Relaxed surfaces of ScHf4Ag2B8 (P3m1)

Miller indices refer to the conventional cell with roughly a = 3.1 Å, c = 20.7 Å. A slab's termination, or an adsorbate's site, needn't be the most stable one. Unless it was free, the lattice is the bulk crystal's, which may come from another functional.

A (0001) slab (2 Ag, 8 B, 4 Hf and 1 Sc atoms), relaxed in r2SCAN with the first 7 atoms held:
15
Lattice="3.1364 0 0 -1.5682 2.7162 0 0 0 33.5737" pbc="T T F"
Hf 0 0 13.333
B 1.568 0.905 15.069
B 0 1.811 15.068
Hf 0 0 16.806
B 1.568 0.905 18.55
B 0 1.811 18.547
Hf 0 0 20.289
Ag 1.568 0.905 7.578
Sc 0 0 9.9
B 1.568 0.905 11.58
B 0 1.811 11.579
B 1.568 0.905 22.042
B 0 1.811 22.034
Hf 0 0 23.741
Ag 0 1.811 26.042
